Relaxed structures from a DFT study of the intrinsic stacking fault on (111) in a random diamond-cubic Si0.75Ge0.25 alloy

They can include metastable forms and reference structures, such as a clean host or a free molecule. Learned potentials proposed many of the starting structures, and made any amorphous part.

The alloy (36 Ge and 108 Si atoms), relaxed in r2SCAN:
144
Lattice="11.6584 -6.731 0 0 13.4619 0 -1.9431 1.1218 19.0783" pbc="T T T"
Si 1.96 -1.128 0.389
Si 5.806 -1.134 0.378
Si 9.731 -1.105 0.441
Si 0.036 2.225 0.422
Si 3.899 2.23 0.363
Si 7.772 2.271 0.38
Ge 1.909 5.589 0.425
Ge 5.849 5.595 0.414
Ge 9.723 5.613 0.413
Si -0.007 8.977 0.386
Si 3.874 9.009 0.399
Si 7.747 8.97 0.395
Si 7.798 -4.491 2.764
Ge 5.833 -1.104 2.786
Si 9.733 -1.111 2.818
Si 0.003 2.276 2.798
Ge 3.872 2.253 2.78
Ge 7.784 2.268 2.8
Si 1.927 5.612 2.846
Si 5.796 5.599 2.827
Si 9.72 5.586 2.822
Si 3.853 8.941 2.773
Si 0.004 8.977 2.773
Si 1.967 12.316 2.772
Si 9.713 -3.359 3.572
Ge 0.016 0.006 3.596
Si 3.864 -0.008 3.577
Si 7.803 0.001 3.6
Si 1.92 3.382 3.611
Si 5.819 3.384 3.623
Si 9.758 3.374 3.607
Si 3.869 6.723 3.598
Ge 7.764 6.724 3.61
Si 0.002 6.756 3.599
Ge 5.821 10.048 3.568
Si 1.941 10.084 3.553
Si 9.721 -3.396 5.932
Si -0.004 0.008 5.996
Ge 3.89 0.038 5.969
Si 7.789 0.034 5.956
Si 1.975 3.355 5.968
Si 5.833 3.377 5.982
Si 9.714 3.378 5.971
Si 3.885 6.714 5.967
Si 7.768 6.721 6.006
Si -0.005 6.766 5.958
Ge 5.835 10.042 5.996
Ge 1.898 10.076 5.957
Ge 0.009 4.491 6.716
Si 7.773 4.483 6.733
Si 9.705 7.85 6.734
Ge 7.808 -2.229 6.779
Si 1.919 1.138 6.776
Si 5.869 1.147 6.766
Si 9.718 1.143 6.75
Si 3.894 4.485 6.764
Si 1.949 7.815 6.766
Si 5.821 7.793 6.8
Si -0.035 11.243 6.771
Ge 3.875 11.214 6.811
Si 1.963 1.09 9.126
Si 5.862 1.094 9.129
Si 9.687 1.113 9.111
Si 3.892 4.517 9.132
Ge 7.761 4.471 9.135
Si 1.979 7.849 9.126
Ge 9.677 7.848 9.13
Si 0.007 11.246 9.126
Si 7.76 -2.249 9.18
Ge 0.01 4.527 9.157
Si 5.81 7.856 9.16
Si 3.888 11.213 9.202
Si 9.681 -1.102 9.909
Ge 3.907 2.242 9.926
Si 7.771 2.208 9.937
Si 1.982 5.641 9.945
Si 5.809 5.632 9.944
Si 9.725 5.592 9.92
Ge 0.001 8.972 9.89
Si 1.947 12.334 9.936
Si 5.827 -1.124 9.953
Ge 0.028 2.223 9.954
Si 3.882 8.975 9.95
Si 7.727 8.981 9.956
Si 1.959 -1.111 12.301
Si 5.821 -1.121 12.324
Ge 9.683 -1.106 12.292
Si 0.018 2.207 12.335
Si 3.922 2.221 12.328
Si 7.762 2.241 12.3
Si 1.989 5.623 12.305
Si 5.813 5.613 12.304
Ge 9.702 5.62 12.315
Ge 0.011 9.016 12.331
Si 3.881 8.974 12.319
Si 7.717 8.952 12.319
Ge 9.703 -3.412 13.105
Si 0.033 -0.012 13.095
Si 3.888 -0.007 13.105
Si 7.738 0.022 13.109
Ge 1.967 3.362 13.119
Si 5.835 3.378 13.06
Si 9.681 3.358 13.099
Ge 0.03 6.718 13.137
Si 3.898 6.74 13.116
Si 7.726 6.735 13.117
Si 1.978 10.134 13.116
Si 5.808 10.1 13.103
Si 9.745 -3.353 15.494
Ge 0.04 -0.017 15.485
Si 3.867 -0.029 15.47
Si 7.802 0.011 15.457
Si 1.949 3.372 15.521
Ge 5.82 3.409 15.456
Ge 9.714 3.362 15.493
Si 0.006 6.719 15.531
Si 3.874 6.737 15.482
Si 7.733 6.738 15.484
Si 1.954 10.093 15.48
Si 5.793 10.081 15.468
Ge 7.766 -2.246 16.245
Ge 5.833 1.1 16.249
Si 1.942 7.858 16.24
Ge 9.698 -5.6 16.302
Si 1.982 1.135 16.293
Si 9.717 1.094 16.301
Si 0.009 4.482 16.299
Si 3.86 4.516 16.285
Si 7.768 4.523 16.297
Si 5.804 7.856 16.277
Si 0.034 11.192 16.3
Si 3.877 11.208 16.287
Ge 1.934 7.885 18.65
Si 9.75 -5.605 18.716
Ge 7.784 -2.243 18.705
Si 1.947 1.113 18.67
Ge 5.826 1.12 18.701
Si 9.682 1.132 18.682
Si 0.008 4.45 18.676
Si 3.888 4.466 18.659
Si 7.771 4.476 18.668
Si 5.834 7.878 18.659
Si -0.007 11.221 18.678
Si 3.876 11.221 18.676

The alloy (36 Ge and 108 Si atoms), relaxed in r2SCAN:
144
Lattice="11.6584 -6.731 0 0 13.4619 0 0 -2.2437 19.0782" pbc="T T T"
Si 7.74 -4.502 0.371
Si 5.804 -1.151 0.379
Si 1.952 -1.12 0.396
Si 9.738 -1.121 0.406
Si 0.019 2.222 0.429
Ge 3.885 2.244 0.421
Ge 7.767 2.285 0.413
Si 1.913 5.59 0.401
Si 5.845 5.605 0.397
Si 9.724 5.631 0.392
Ge 0.011 8.972 0.394
Si 3.896 8.999 0.403
Ge 7.773 -4.468 2.781
Si 1.943 -1.089 2.782
Ge 5.807 -1.118 2.79
Ge 9.734 -1.104 2.817
Si 0.018 2.248 2.811
Si 3.875 2.249 2.845
Si 7.736 2.242 2.826
Si 1.944 5.608 2.782
Si 5.8 5.57 2.772
Si 9.746 5.612 2.763
Si 0.009 8.949 2.81
Si 3.908 8.956 2.779
Si 3.885 6.718 3.546
Si 5.806 -3.376 3.586
Si 9.747 -3.372 3.603
Si 0.001 0.006 3.575
Si 3.858 0.018 3.608
Si 7.761 0.019 3.614
Si 1.944 3.385 3.597
Si 5.812 3.359 3.61
Ge 9.712 3.36 3.602
Si 0.045 6.741 3.614
Ge 7.765 6.684 3.566
Ge 1.956 10.106 3.594
Si 0.007 -0.03 5.935
Ge 5.834 -3.328 5.975
Si 9.732 -3.334 5.957
Si 3.914 -0.009 5.966
Si 7.775 0.013 5.975
Si 5.826 3.35 5.974
Si 1.937 3.399 5.958
Si 9.713 3.356 6
Si -0.001 6.746 5.975
Ge 3.842 6.711 5.953
Ge 7.779 6.677 5.994
Si 1.937 10.108 5.993
Ge 1.951 1.127 6.72
Si 9.714 1.12 6.732
Si 0.002 4.51 6.749
Si 11.647 4.486 6.735
Ge 9.75 -5.595 6.781
Si 3.861 -2.225 6.775
Si 7.813 -2.216 6.766
Si 5.835 1.118 6.762
Si 7.766 4.429 6.798
Si 3.889 4.451 6.766
Ge 5.817 7.848 6.812
Si 1.909 7.881 6.769
Si 3.905 -2.275 9.126
Si 7.805 -2.269 9.131
Si 11.629 -2.252 9.111
Ge 9.703 1.107 9.135
Si 5.835 1.15 9.129
Si 3.919 4.485 9.126
Ge 11.62 4.483 9.131
Si 1.95 7.882 9.124
Si 9.703 -5.614 9.181
Ge 1.952 1.162 9.16
Si 7.754 4.491 9.158
Si 5.83 7.847 9.202
Si 11.625 -4.468 9.909
Si 9.715 -1.157 9.94
Ge 5.85 -1.124 9.928
Si 3.926 2.274 9.944
Si 7.751 2.265 9.943
Ge 1.943 5.607 9.89
Si 5.826 5.608 9.948
Si 0.01 8.956 9.919
Si 3.89 8.968 9.936
Si 7.77 -4.49 9.952
Ge 1.972 -1.143 9.955
Si 9.672 5.615 9.956
Si 7.765 -4.489 12.324
Ge 11.629 -4.473 12.292
Si 1.963 -1.16 12.336
Si 5.865 -1.144 12.331
Si 9.707 -1.124 12.304
Si 7.756 2.246 12.303
Si 3.935 2.254 12.303
Ge 11.646 2.253 12.315
Si 5.825 5.607 12.315
Si 9.662 5.586 12.317
Ge 1.953 5.65 12.331
Si 3.902 8.983 12.3
Ge 11.648 -6.778 13.104
Si 5.83 -3.373 13.1
Si 9.681 -3.345 13.107
Ge 3.909 -0.003 13.125
Si 7.778 0.014 13.065
Si 11.625 -0.007 13.106
Ge 1.977 3.352 13.132
Si 5.841 3.375 13.114
Si 9.668 3.369 13.113
Si 7.751 6.731 13.101
Si 3.922 6.765 13.115
Si 1.976 10.084 13.096
Si 5.807 -3.393 15.464
Si 9.745 -3.357 15.453
Si 0.031 0.013 15.492
Si 3.889 0.009 15.53
Ge 7.761 0.048 15.464
Si 1.954 3.352 15.525
Si 5.815 3.374 15.48
Si 9.674 3.374 15.478
Ge 0.001 6.731 15.503
Si 3.898 6.725 15.479
Si 7.735 6.711 15.466
Ge 1.983 10.081 15.486
Ge 9.71 -5.616 16.238
Ge 7.774 -2.266 16.24
Si 3.886 4.491 16.25
Si 3.924 -2.229 16.296
Si 1.948 1.119 16.308
Si 5.798 1.157 16.29
Si 9.71 1.164 16.302
Si 0.008 4.454 16.289
Si 7.746 4.485 16.283
Ge 11.638 4.497 16.299
Si 1.986 7.831 16.304
Si 5.82 7.843 16.275
Ge 9.716 -5.625 18.696
Si 3.889 -2.266 18.672
Ge 7.769 -2.268 18.687
Si 11.654 -2.274 18.665
Si 1.914 1.119 18.688
Si 5.818 1.158 18.662
Si 9.724 1.168 18.673
Ge 3.879 4.491 18.668
Si 7.772 4.485 18.673
Si 5.823 7.845 18.659
Si 1.978 7.868 18.682
Si 0.012 11.217 18.714

The alloy (36 Ge and 108 Si atoms), relaxed in r2SCAN:
144
Lattice="11.6584 -6.731 0 0 13.4619 0 1.9431 1.1218 19.0779" pbc="T T T"
Si 11.696 -4.498 0.404
Si 5.816 -1.14 0.411
Si 9.743 -1.104 0.392
Si 3.903 2.249 0.403
Si 11.658 2.234 0.362
Si 7.776 2.271 0.368
Si 1.912 5.592 0.414
Ge 5.845 5.599 0.428
Ge 9.707 5.616 0.414
Si 3.875 9.003 0.405
Si 7.729 8.962 0.4
Ge 1.956 12.331 0.399
Si 11.698 -4.49 2.77
Si 5.846 -1.148 2.785
Ge 9.73 -1.096 2.795
Si 3.887 2.278 2.786
Ge 7.755 2.261 2.782
Ge 11.671 2.259 2.789
Si 1.953 5.614 2.8
Si 5.818 5.615 2.848
Si 9.676 5.601 2.828
Si 7.731 8.933 2.776
Si 3.89 8.98 2.783
Si 1.954 12.313 2.813
Ge 9.708 -3.416 3.555
Ge 3.898 0.01 3.597
Si 7.75 -0.005 3.571
Si 11.696 0.001 3.61
Si 1.946 3.375 3.578
Si 5.801 3.384 3.611
Si 9.708 3.383 3.618
Si 7.755 6.722 3.613
Ge 11.654 6.72 3.604
Si 3.882 6.752 3.586
Si 1.982 10.103 3.606
Si 5.827 10.083 3.565
Si 1.951 3.337 5.937
Ge 9.721 -3.421 5.987
Si 3.878 0.011 5.996
Ge 7.775 0.04 5.965
Si 11.678 0.035 5.962
Si 5.857 3.355 5.968
Si 9.721 3.377 5.979
Si 7.77 6.713 5.977
Si 11.654 6.719 6.002
Si 3.878 6.763 5.95
Si 1.938 10.109 5.97
Ge 5.784 10.075 5.965
Si 1.929 1.12 6.735
Ge 3.893 4.493 6.72
Si 11.657 4.483 6.736
Ge 7.762 -2.247 6.809
Ge 11.691 -2.23 6.778
Si 5.802 1.138 6.775
Si 9.754 1.147 6.764
Si 7.779 4.481 6.763
Si 5.83 7.812 6.766
Si 9.708 7.793 6.799
Si 1.947 7.875 6.752
Si 3.847 11.244 6.769
Ge 1.903 1.117 9.132
Si 5.847 1.09 9.126
Si 9.746 1.095 9.128
Si 7.778 4.514 9.13
Ge 11.646 4.471 9.139
Si 1.916 7.845 9.112
Si 5.862 7.847 9.125
Si 3.891 11.247 9.125
Si 7.774 -2.248 9.2
Si 11.644 -2.249 9.179
Ge 3.895 4.528 9.16
Si 9.697 7.856 9.159
Si 5.833 -1.128 9.935
Ge 7.793 2.241 9.927
Si 11.657 2.207 9.937
Si 1.909 5.629 9.909
Si 5.87 5.64 9.945
Si 9.694 5.632 9.943
Ge 3.888 8.973 9.89
Si 7.769 8.974 9.946
Si 1.954 12.324 9.922
Si 11.615 -4.479 9.957
Si 9.714 -1.123 9.953
Ge 3.915 2.223 9.956
Si 11.606 -4.508 12.32
Si 5.846 -1.112 12.3
Si 9.709 -1.12 12.324
Si 3.906 2.208 12.337
Si 7.808 2.221 12.329
Si 11.649 2.24 12.301
Ge 1.913 5.626 12.292
Si 5.879 5.621 12.303
Si 9.698 5.613 12.304
Ge 3.9 9.017 12.329
Si 7.769 8.973 12.314
Ge 1.933 12.353 12.318
Si 9.693 -3.361 13.1
Si 3.923 -0.01 13.101
Si 7.774 -0.007 13.103
Si 11.625 0.021 13.113
Ge 1.932 3.322 13.108
Ge 5.853 3.363 13.123
Si 9.72 3.378 13.061
Ge 3.92 6.718 13.131
Si 7.783 6.741 13.117
Si 11.611 6.735 13.113
Si 1.909 10.088 13.096
Si 5.868 10.131 13.115
Si 9.675 -3.382 15.463
Ge 3.931 -0.015 15.494
Si 7.75 -0.027 15.467
Si 11.689 0.009 15.462
Si 1.974 3.381 15.497
Si 5.836 3.373 15.526
Ge 9.703 3.41 15.458
Si 3.898 6.718 15.523
Si 7.756 6.738 15.485
Si 11.614 6.737 15.477
Ge 1.942 10.092 15.488
Si 5.843 10.09 15.478
Ge 11.648 -2.252 16.246
Ge 9.715 1.099 16.245
Si 7.762 -2.251 16.285
Ge 1.92 1.13 16.294
Si 5.874 1.141 16.307
Si 3.899 4.486 16.307
Si 7.743 4.519 16.293
Si 11.654 4.523 16.293
Si 1.954 7.822 16.292
Si 5.827 7.858 16.252
Si 9.686 7.855 16.273
Si 3.924 11.188 16.291
Si 7.755 -2.241 18.672
Ge 11.656 -2.25 18.707
Si 1.948 1.141 18.702
Si 5.864 1.136 18.687
Ge 9.715 1.119 18.696
Si 3.901 4.481 18.688
Si 7.776 4.473 18.669
Si 11.663 4.477 18.663
Si 1.945 7.845 18.672
Ge 5.796 7.867 18.67
Si 9.706 7.877 18.653
Si 3.884 11.19 18.663

The alloy (36 Ge and 108 Si atoms), relaxed in r2SCAN:
144
Lattice="11.6584 -6.731 0 0 13.4619 0 0 -2.2437 19.0776" pbc="T T T"
Si 9.719 -5.626 0.396
Si 7.748 -2.255 0.376
Si 3.897 -2.24 0.374
Si 1.94 1.117 0.396
Si 5.799 1.129 0.362
Si 9.743 1.122 0.353
Si 0.023 4.503 0.405
Ge 3.88 4.457 0.389
Ge 7.76 4.481 0.368
Si 1.923 7.866 0.381
Si 5.853 7.888 0.38
Ge 0.011 11.217 0.376
Si 9.744 -5.6 2.771
Ge 7.773 -2.264 2.781
Si 3.901 -2.23 2.757
Si 1.951 1.125 2.787
Ge 5.819 1.135 2.778
Ge 9.734 1.092 2.768
Si 0.024 4.478 2.786
Si 3.883 4.487 2.805
Si 7.733 4.485 2.778
Si 1.937 7.824 2.759
Si 5.792 7.873 2.756
Si 0.002 11.252 2.786
Si 3.876 6.729 3.536
Ge 7.761 6.748 3.546
Si 5.798 -3.375 3.558
Si 9.755 -3.379 3.575
Si 0.01 0.013 3.567
Si 3.869 -0.016 3.582
Si 7.768 -0.007 3.599
Si 1.955 3.364 3.581
Si 5.817 3.395 3.602
Ge 9.703 3.398 3.598
Si 0.037 6.701 3.591
Ge 1.946 10.092 3.578
Si 0.008 -0.026 5.943
Ge 5.831 -3.328 5.969
Si 9.736 -3.334 5.953
Si 3.915 -0.015 5.962
Si 7.779 0.009 5.977
Si 11.654 0.009 5.972
Si 5.829 3.348 5.979
Si 1.94 3.389 5.96
Si 9.708 3.355 6.008
Ge 3.841 6.714 5.959
Ge 7.776 6.689 5.994
Si 1.933 10.103 5.995
Ge 1.955 1.121 6.735
Si 9.715 1.116 6.739
Si 11.644 4.485 6.741
Ge 9.751 -5.592 6.792
Si 3.857 -2.229 6.777
Si 7.814 -2.22 6.766
Si 5.837 1.113 6.764
Si 3.889 4.449 6.77
Si 7.765 4.435 6.801
Si 0.006 4.505 6.753
Si 1.903 7.877 6.775
Ge 5.815 7.852 6.823
Si 3.904 -2.276 9.128
Si 7.805 -2.271 9.131
Si 11.631 -2.253 9.115
Si 5.835 1.149 9.131
Ge 9.703 1.106 9.141
Si 3.919 4.485 9.13
Ge 11.619 4.482 9.137
Si 1.947 7.88 9.13
Si 9.703 -5.612 9.191
Ge 1.956 1.16 9.172
Si 7.753 4.496 9.16
Si 5.829 7.849 9.212
Si 11.627 -4.466 9.916
Si 9.715 -1.158 9.941
Ge 5.849 -1.124 9.929
Si 7.751 2.269 9.943
Ge 1.944 5.607 9.897
Si 0.009 8.958 9.928
Si 3.887 8.97 9.941
Si 7.77 -4.487 9.961
Ge 1.972 -1.145 9.962
Si 3.93 2.277 9.95
Si 5.825 5.61 9.953
Si 9.671 5.617 9.962
Si 7.764 -4.485 12.332
Ge 11.629 -4.47 12.298
Si 1.961 -1.162 12.341
Si 5.864 -1.144 12.331
Si 9.707 -1.124 12.304
Si 7.756 2.249 12.304
Si 3.937 2.256 12.31
Ge 11.645 2.254 12.324
Ge 1.955 5.65 12.338
Si 5.825 5.607 12.321
Si 9.661 5.586 12.323
Si 3.899 8.986 12.305
Ge 11.647 -6.777 13.105
Si 5.828 -3.372 13.107
Si 9.682 -3.343 13.115
Ge 3.908 -0.005 13.126
Si 7.778 0.013 13.062
Si 11.625 -0.009 13.109
Ge 1.978 3.35 13.142
Si 5.843 3.375 13.124
Si 9.667 3.368 13.122
Si 7.751 6.734 13.105
Si 3.923 6.767 13.119
Si 1.975 10.083 13.108
Si 5.803 -3.392 15.472
Si 9.745 -3.356 15.463
Si 0.028 0.013 15.491
Si 3.886 0.004 15.529
Ge 7.762 0.043 15.458
Si 1.956 3.349 15.536
Si 5.82 3.373 15.493
Si 9.672 3.371 15.489
Ge 0.002 6.725 15.505
Si 3.901 6.727 15.482
Si 7.736 6.716 15.469
Ge 1.982 10.077 15.5
Ge 9.709 -5.614 16.241
Ge 7.77 -2.266 16.241
Si 3.889 4.494 16.248
Si 3.92 -2.228 16.304
Si 1.947 1.114 16.308
Si 5.797 1.148 16.282
Si 9.711 1.154 16.297
Si 0.011 4.453 16.297
Si 7.749 4.495 16.287
Ge 11.635 4.5 16.296
Si 1.985 7.823 16.304
Si 5.822 7.846 16.282
Si 5.82 1.093 18.632
Si 9.719 1.103 18.647
Ge 3.894 4.52 18.644
Si 5.829 7.864 18.65
Ge 9.719 -5.604 18.684
Si 3.877 -2.247 18.666
Ge 7.766 -2.244 18.674
Si 1.912 1.098 18.67
Si 0.01 4.48 18.659
Si 7.774 4.517 18.656
Si 11.657 4.511 18.689
Si 1.979 7.842 18.663

The alloy (36 Ge and 108 Si atoms), relaxed in r2SCAN:
144
Lattice="11.6584 -6.731 0 0 13.4619 0 1.9431 1.1218 19.0782" pbc="T T T"
Si 9.745 1.129 0.349
Si 7.736 -2.253 0.367
Si 11.684 -2.224 0.396
Si 1.933 1.12 0.376
Si 5.798 1.134 0.35
Ge 3.881 4.461 0.402
Ge 7.77 4.486 0.388
Ge 11.672 4.474 0.386
Si 9.707 7.822 0.385
Si 1.929 7.869 0.391
Si 5.862 7.88 0.388
Si 3.89 11.213 0.374
Ge 7.724 -2.239 2.767
Si 11.706 -2.228 2.771
Si 1.934 1.149 2.754
Ge 9.742 1.131 2.765
Ge 5.842 1.162 2.759
Si 3.898 4.499 2.823
Si 7.778 4.506 2.811
Si 11.662 4.451 2.804
Si 1.951 7.849 2.775
Si 5.829 7.845 2.771
Si 9.681 7.816 2.753
Si 3.861 11.179 2.757
Ge 9.742 -3.386 3.54
Ge 3.86 -0.018 3.583
Si 7.779 0.015 3.561
Si 11.699 -0.009 3.582
Si 1.96 3.368 3.572
Si 5.845 3.409 3.602
Si 9.712 3.39 3.601
Si 3.89 6.745 3.565
Si 7.76 6.737 3.586
Ge 11.65 6.724 3.578
Si 1.938 10.075 3.581
Si 5.78 10.067 3.561
Si 1.951 3.335 5.947
Ge 9.727 -3.414 5.988
Si 3.87 0.005 5.997
Ge 7.782 0.045 5.968
Si 11.68 0.032 5.958
Si 5.865 3.361 5.975
Si 9.722 3.378 5.982
Si 7.771 6.714 5.971
Si 11.653 6.718 5.996
Si 3.883 6.762 5.95
Si 1.933 10.106 5.967
Ge 5.775 10.074 5.974
Si 1.925 1.117 6.744
Ge 3.897 4.492 6.732
Si 11.657 4.484 6.742
Ge 7.761 -2.245 6.809
Ge 11.695 -2.227 6.793
Si 5.801 1.138 6.77
Si 9.76 1.15 6.774
Si 7.784 4.485 6.774
Si 5.832 7.81 6.774
Si 9.71 7.796 6.795
Si 1.949 7.873 6.753
Si 3.839 11.242 6.778
Ge 1.902 1.115 9.14
Si 5.846 1.089 9.123
Si 9.749 1.096 9.136
Si 7.78 4.516 9.139
Ge 11.646 4.472 9.143
Si 1.916 7.843 9.114
Si 5.862 7.846 9.132
Si 3.886 11.245 9.132
Si 7.774 -2.248 9.202
Si 11.646 -2.247 9.192
Ge 3.897 4.527 9.17
Si 9.697 7.858 9.156
Si 5.83 -1.129 9.935
Ge 7.791 2.24 9.93
Si 11.659 2.207 9.943
Si 1.91 5.629 9.918
Si 9.695 5.634 9.947
Ge 3.886 8.97 9.896
Si 7.768 8.974 9.948
Si 1.951 12.322 9.931
Si 11.612 -4.481 9.962
Si 9.712 -1.123 9.96
Ge 3.914 2.22 9.959
Si 5.871 5.639 9.954
Si 11.603 -4.51 12.324
Si 5.843 -1.112 12.301
Si 9.707 -1.12 12.332
Si 3.905 2.205 12.341
Si 7.806 2.22 12.332
Si 11.65 2.241 12.307
Ge 1.914 5.625 12.301
Si 5.878 5.619 12.312
Si 9.698 5.614 12.306
Ge 3.897 9.015 12.336
Si 7.768 8.973 12.316
Ge 1.93 12.35 12.326
Si 9.694 -3.362 13.105
Si 3.92 -0.013 13.106
Si 7.771 -0.008 13.108
Si 11.627 0.023 13.117
Ge 1.932 3.319 13.109
Ge 5.853 3.361 13.131
Si 9.721 3.379 13.062
Ge 3.922 6.718 13.143
Si 7.785 6.742 13.12
Si 11.61 6.735 13.12
Si 1.91 10.088 13.109
Si 5.867 10.132 13.115
Si 9.679 -3.38 15.469
Ge 3.926 -0.018 15.498
Si 7.748 -0.027 15.473
Si 11.691 0.011 15.466
Si 1.972 3.378 15.498
Si 5.833 3.371 15.535
Ge 9.705 3.411 15.459
Si 3.901 6.719 15.536
Si 7.76 6.74 15.487
Si 11.615 6.738 15.485
Ge 1.945 10.093 15.503
Si 5.844 10.092 15.478
Ge 11.651 -2.249 16.248
Ge 9.715 1.101 16.239
Si 7.763 -2.254 16.282
Ge 1.919 1.13 16.298
Si 5.865 1.135 16.307
Si 3.894 4.484 16.305
Si 7.744 4.52 16.288
Si 11.654 4.523 16.295
Si 1.956 7.823 16.299
Si 5.833 7.861 16.253
Si 9.688 7.858 16.277
Si 3.927 11.188 16.299
Si 7.768 4.469 18.641
Si 11.663 4.472 18.644
Si 9.713 7.875 18.643
Si 7.766 -2.239 18.65
Ge 11.658 -2.242 18.693
Si 1.937 1.135 18.693
Si 5.818 1.115 18.669
Ge 9.71 1.125 18.67
Si 3.859 4.469 18.665
Si 1.957 7.851 18.661
Ge 5.841 7.887 18.652
Si 3.92 11.203 18.655

The alloy (36 Ge and 108 Si atoms), relaxed in r2SCAN:
144
Lattice="11.6584 -6.731 0 0 13.4619 0 -1.9431 1.1218 19.0778" pbc="T T T"
Si 7.749 -2.252 0.372
Si 3.887 -2.241 0.37
Si 1.939 1.121 0.378
Si 5.8 1.13 0.356
Si 9.744 1.129 0.355
Si 0.025 4.503 0.414
Ge 3.88 4.458 0.395
Ge 7.768 4.48 0.387
Si 9.712 7.835 0.394
Si 1.929 7.866 0.386
Si 5.853 7.875 0.374
Ge 0.009 11.21 0.377
Si 5.793 7.827 2.745
Si 9.715 -5.592 2.764
Ge 7.792 -2.239 2.774
Si 1.966 1.142 2.758
Ge 5.819 1.134 2.769
Ge 9.737 1.13 2.772
Si 0.035 4.486 2.798
Si 3.892 4.49 2.812
Si 7.771 4.468 2.806
Si 1.947 7.847 2.768
Si -0.008 11.193 2.792
Si 3.833 11.231 2.751
Si 3.859 -0.01 3.548
Si 1.926 10.081 3.547
Si 9.757 -3.375 3.569
Ge 0.011 0.004 3.578
Si 7.777 0.013 3.589
Si 1.969 3.359 3.584
Si 5.826 3.392 3.606
Si 9.716 3.389 3.599
Si 0.037 6.723 3.585
Si 3.876 6.727 3.569
Ge 7.76 6.739 3.587
Ge 5.779 10.076 3.554
Si 9.729 -3.396 5.943
Si -0.01 0.011 5.995
Ge 3.889 0.036 5.962
Si 7.787 0.038 5.96
Si 1.98 3.351 5.965
Si 5.837 3.378 5.985
Si 9.705 3.382 5.978
Si 3.886 6.711 5.959
Si 7.764 6.722 6.002
Si 0.003 6.757 5.961
Ge 5.826 10.048 5.997
Ge 1.899 10.075 5.966
Si 9.722 1.143 6.749
Ge 0.016 4.487 6.733
Si 7.769 4.487 6.749
Si 9.7 7.85 6.743
Ge 7.806 -2.228 6.78
Si 1.917 1.136 6.776
Si 5.866 1.148 6.773
Si 3.896 4.483 6.767
Si 1.952 7.811 6.771
Si 5.819 7.795 6.797
Si -0.04 11.245 6.774
Ge 3.871 11.218 6.825
Si 1.963 1.089 9.128
Si 5.86 1.095 9.136
Si 9.69 1.112 9.111
Si 3.893 4.517 9.135
Ge 7.759 4.473 9.148
Si 1.981 7.848 9.131
Ge 9.676 7.845 9.139
Si 0.005 11.246 9.129
Si 7.759 -2.249 9.182
Ge 0.014 4.524 9.171
Si 5.809 7.857 9.158
Si 3.886 11.216 9.214
Si 9.684 -1.103 9.91
Ge 3.906 2.242 9.932
Si 7.773 2.206 9.939
Si 5.808 5.634 9.948
Si 9.726 5.59 9.93
Ge 0.003 8.971 9.892
Si 1.944 12.334 9.942
Si 5.829 -1.123 9.96
Ge 0.03 2.218 9.961
Si 1.987 5.64 9.954
Si 3.884 8.974 9.954
Si 7.727 8.981 9.958
Si 1.957 -1.111 12.307
Si 5.823 -1.12 12.332
Ge 9.686 -1.107 12.294
Si 0.02 2.204 12.341
Si 3.92 2.222 12.334
Si 7.764 2.24 12.303
Si 1.993 5.621 12.312
Si 5.812 5.614 12.307
Ge 9.704 5.618 12.325
Ge 0.013 9.015 12.334
Si 3.884 8.973 12.322
Si 7.717 8.952 12.321
Ge 9.703 -3.412 13.105
Si 0.032 -0.012 13.109
Si 3.885 -0.007 13.108
Si 7.74 0.023 13.115
Ge 1.964 3.363 13.13
Si 5.834 3.379 13.062
Si 9.682 3.356 13.107
Ge 0.033 6.718 13.139
Si 3.899 6.741 13.125
Si 7.724 6.735 13.119
Si 1.981 10.133 13.118
Si 5.807 10.1 13.108
Si 9.743 -3.352 15.492
Ge 0.037 -0.017 15.501
Si 3.861 -0.027 15.473
Si 7.803 0.011 15.463
Si 1.943 3.373 15.534
Ge 5.816 3.41 15.458
Ge 9.715 3.359 15.503
Si 0.009 6.718 15.532
Si 3.875 6.74 15.492
Si 7.728 6.738 15.485
Si 1.958 10.093 15.482
Si 5.792 10.082 15.473
Ge 7.768 -2.248 16.243
Ge 5.829 1.101 16.24
Si 1.943 7.859 16.245
Si 1.978 1.138 16.301
Si 9.726 1.089 16.302
Si 0.003 4.484 16.306
Si 3.856 4.517 16.288
Si 7.766 4.522 16.292
Si 5.805 7.858 16.285
Ge 9.69 7.864 16.299
Si 0.039 11.188 16.299
Si 3.878 11.211 16.288
Si 3.881 4.463 18.64
Si 7.775 4.47 18.64
Ge 1.95 7.882 18.64
Si 9.709 -5.589 18.695
Si 3.883 -2.236 18.66
Ge 7.777 -2.238 18.685
Si 1.934 1.119 18.66
Ge 5.826 1.124 18.672
Si 9.727 1.116 18.668
Si -0.031 4.469 18.667
Si 5.832 7.876 18.653
Si 0.032 11.204 18.655
